Relaxed surfaces of HfTi4N6 (Cmcm)

Miller indices refer to the conventional cell with roughly a = 3.0 Å, b = 9.9 Å, c = 15.2 Å. A slab's termination, or an adsorbate's site, needn't be the most stable one. Unless it was free, the lattice is the bulk crystal's, which may come from another functional.

A (130) slab (8 Hf, 48 N and 32 Ti atoms), relaxed in RPBE:
88
Lattice="6.6888 0 0 0 15.3582 0 0 0 24.1993" pbc="T T F"
N 5.979 3.84 7.511
Hf 3.87 3.84 7.874
N 1.967 2.522 8.053
N 1.967 5.157 8.053
Ti 6.582 2.128 8.274
Ti 6.582 5.551 8.274
N 4.647 1.415 8.41
N 4.647 6.264 8.41
Ti 2.627 0.848 8.71
Ti 2.627 6.831 8.71
N 0.636 0.058 8.762
N 0.636 7.621 8.762
Ti 5.332 8.265 9.107
N 3.339 8.829 9.123
N 3.339 14.208 9.123
Ti 5.332 14.772 9.107
Ti 1.428 9.603 9.471
N 6.037 10.068 9.531
N 6.037 12.97 9.531
Ti 1.428 13.435 9.471
N 2.193 11.519 9.725
Hf 1.748 3.84 9.899
N 3.94 3.84 9.863
Hf 4.409 11.519 9.907
N 6.627 2.544 10.222
N 6.627 5.136 10.222
Ti 4.625 2.043 10.446
Ti 4.625 5.636 10.446
N 2.635 1.356 10.608
N 2.635 6.324 10.608
Ti 0.664 0.688 10.855
Ti 0.664 6.991 10.855
N 5.34 0.02 10.983
N 5.34 7.659 10.983
Ti 3.352 8.349 11.204
Ti 3.352 14.688 11.204
N 1.403 9.063 11.334
N 1.403 13.974 11.334
Ti 6.103 9.723 11.606
Ti 6.103 13.314 11.606
N 4.068 10.224 11.707
N 4.068 12.813 11.707
Hf 2.265 11.519 12.011
N 1.922 3.84 12.072
N 0.089 11.519 12.127
Hf 6.435 3.84 12.188
N 4.632 2.545 12.493
N 4.632 5.134 12.493
Ti 2.597 2.044 12.593
Ti 2.597 5.635 12.593
N 0.608 1.384 12.866
N 0.608 6.295 12.866
Ti 5.348 0.67 12.995
Ti 5.348 7.009 12.995
N 3.36 7.699 13.216
N 3.36 15.338 13.216
Ti 1.347 8.367 13.344
Ti 1.347 14.67 13.344
N 6.065 9.035 13.591
N 6.065 14.003 13.591
Ti 4.075 9.722 13.753
Ti 4.075 13.315 13.753
N 2.072 10.223 13.978
N 2.072 12.815 13.978
Hf 4.291 3.84 14.292
Hf 0.263 11.519 14.3
N 4.76 11.519 14.337
N 6.507 3.84 14.475
Ti 0.583 1.923 14.729
N 2.663 2.389 14.668
N 2.663 5.29 14.668
Ti 0.583 5.756 14.729
Ti 3.368 0.586 15.092
N 5.361 1.15 15.076
N 5.361 6.529 15.076
Ti 3.368 7.093 15.092
N 1.375 7.737 15.437
N 1.375 15.3 15.437
Ti 6.073 8.527 15.489
Ti 6.073 14.51 15.489
N 4.053 9.094 15.789
N 4.053 13.943 15.789
Ti 2.118 9.808 15.925
Ti 2.118 13.23 15.925
N 0.044 10.201 16.146
N 0.044 12.836 16.146
Hf 4.83 11.519 16.325
N 2.721 11.519 16.688

A (130) slab with H added as an adsorbate (1 H, 8 Hf, 48 N and 32 Ti atoms), relaxed in RPBE with the first 44 atoms held:
89
Lattice="6.6888 0 0 0 15.3582 0 0 0 24.1993" pbc="T T F"
N 5.979 3.84 6.261
Hf 3.87 3.84 6.624
N 1.967 2.522 6.803
N 1.967 5.157 6.803
Ti 6.582 2.128 7.024
Ti 6.582 5.551 7.024
N 4.647 1.415 7.16
N 4.647 6.264 7.16
N 0.636 0.058 7.512
Ti 2.627 0.848 7.46
Ti 2.627 6.831 7.46
N 0.636 7.621 7.512
Ti 5.332 8.265 7.857
N 3.339 8.829 7.873
N 3.339 14.208 7.873
Ti 5.332 14.772 7.857
Ti 1.428 9.603 8.221
Ti 1.428 13.435 8.221
N 6.037 10.068 8.281
N 6.037 12.97 8.281
N 2.193 11.519 8.475
Hf 1.748 3.84 8.649
N 3.94 3.84 8.613
Hf 4.409 11.519 8.657
N 6.627 2.544 8.972
N 6.627 5.136 8.972
Ti 4.625 2.043 9.196
Ti 4.625 5.636 9.196
N 2.635 1.356 9.358
N 2.635 6.324 9.358
Ti 0.664 0.688 9.605
Ti 0.664 6.991 9.605
N 5.34 0.02 9.733
N 5.34 7.659 9.733
Ti 3.352 8.349 9.954
Ti 3.352 14.688 9.954
N 1.403 9.063 10.084
N 1.403 13.974 10.084
Ti 6.103 9.723 10.356
Ti 6.103 13.314 10.356
N 4.068 10.224 10.457
N 4.068 12.813 10.457
N 1.922 3.84 10.822
Hf 6.435 3.84 10.938
Hf 2.249 11.522 10.763
N 0.083 11.525 10.907
N 4.643 2.539 11.237
N 4.634 5.13 11.244
Ti 2.59 2.071 11.331
Ti 2.612 5.666 11.342
N 0.62 1.373 11.606
N 0.618 6.286 11.604
Ti 5.358 0.663 11.73
Ti 5.358 7.018 11.724
N 3.368 15.347 11.947
N 3.36 7.696 11.964
Ti 1.338 8.355 12.08
Ti 1.34 14.687 12.082
N 6.053 9.016 12.33
N 6.059 13.977 12.358
Ti 4.069 9.681 12.47
Ti 4.082 13.287 12.541
N 2.034 10.234 12.747
N 2.073 12.832 12.746
Hf 4.293 3.841 13.034
Hf 0.231 11.591 13.088
N 6.515 3.852 13.215
N 4.734 11.497 13.19
N 2.655 2.417 13.399
N 2.663 5.284 13.421
Ti 0.624 1.885 13.481
Ti 0.617 5.695 13.461
Ti 3.424 0.609 13.819
N 5.372 1.176 13.817
N 5.355 6.521 13.841
Ti 3.397 7.085 13.837
N 1.382 7.734 14.201
Ti 6.082 8.414 14.192
Ti 6.029 14.513 14.248
N 1.372 15.323 14.191
N 4.021 14.095 14.479
N 4.082 9.087 14.605
Ti 1.984 9.659 14.604
Ti 2.051 13.42 14.619
N 0.087 10.155 14.935
N 0.132 12.883 14.913
Hf 4.758 11.051 15.132
N 2.764 11.514 15.681
H 2.119 11.47 16.477

A (130) slab with H added as an adsorbate (1 H, 8 Hf, 48 N and 32 Ti atoms), relaxed in RPBE with the first 44 atoms held:
89
Lattice="6.6888 0 0 0 15.3582 0 0 0 24.1993" pbc="T T F"
N 5.979 3.84 6.261
Hf 3.87 3.84 6.624
N 1.967 2.522 6.803
N 1.967 5.157 6.803
Ti 6.582 2.128 7.024
Ti 6.582 5.551 7.024
N 4.647 1.415 7.16
N 4.647 6.264 7.16
N 0.636 0.058 7.512
Ti 2.627 0.848 7.46
Ti 2.627 6.831 7.46
N 0.636 7.621 7.512
Ti 5.332 8.265 7.857
N 3.339 8.829 7.873
N 3.339 14.208 7.873
Ti 5.332 14.772 7.857
Ti 1.428 9.603 8.221
Ti 1.428 13.435 8.221
N 6.037 10.068 8.281
N 6.037 12.97 8.281
N 2.193 11.519 8.475
Hf 1.748 3.84 8.649
N 3.94 3.84 8.613
Hf 4.409 11.519 8.657
N 6.627 2.544 8.972
N 6.627 5.136 8.972
Ti 4.625 2.043 9.196
Ti 4.625 5.636 9.196
N 2.635 1.356 9.358
N 2.635 6.324 9.358
Ti 0.664 0.688 9.605
Ti 0.664 6.991 9.605
N 5.34 0.02 9.733
N 5.34 7.659 9.733
Ti 3.352 8.349 9.954
Ti 3.352 14.688 9.954
N 1.403 9.063 10.084
N 1.403 13.974 10.084
Ti 6.103 9.723 10.356
Ti 6.103 13.314 10.356
N 4.068 10.224 10.457
N 4.068 12.813 10.457
N 1.922 3.84 10.822
Hf 6.435 3.84 10.938
Hf 2.26 11.514 10.769
N 0.087 11.518 10.898
N 4.63 2.546 11.245
Ti 2.601 2.013 11.341
N 4.642 5.14 11.252
Ti 2.597 5.621 11.327
N 0.605 1.394 11.608
N 0.616 6.298 11.609
Ti 5.348 0.658 11.734
Ti 5.356 7.022 11.727
N 3.364 7.7 11.953
N 3.354 15.338 11.968
Ti 1.345 8.368 12.098
Ti 1.342 14.678 12.085
N 6.057 14.009 12.335
N 6.085 9.079 12.381
Ti 4.097 9.738 12.504
Ti 4.055 13.353 12.472
N 2.08 10.22 12.736
N 2.036 12.81 12.726
Hf 4.284 3.811 13.031
Hf 0.239 11.498 13.056
N 4.745 11.534 13.117
N 6.5 3.842 13.23
N 2.653 2.385 13.426
N 2.658 5.275 13.417
Ti 0.595 1.95 13.47
Ti 0.626 5.754 13.47
Ti 3.365 0.584 13.845
N 5.35 1.15 13.841
N 5.387 6.574 13.847
Ti 3.375 7.091 13.824
N 1.378 7.741 14.192
Ti 6.056 8.451 14.235
Ti 6.082 14.577 14.208
N 1.371 15.305 14.194
N 4.017 8.996 14.506
Ti 2.225 9.752 14.642
N 4.064 13.912 14.588
Ti 2.029 13.261 14.654
N 0.054 12.87 14.902
N 6.651 10.214 15.051
Hf 4.719 11.846 15.077
N 2.666 11.523 15.434
H 0.378 10.743 15.829
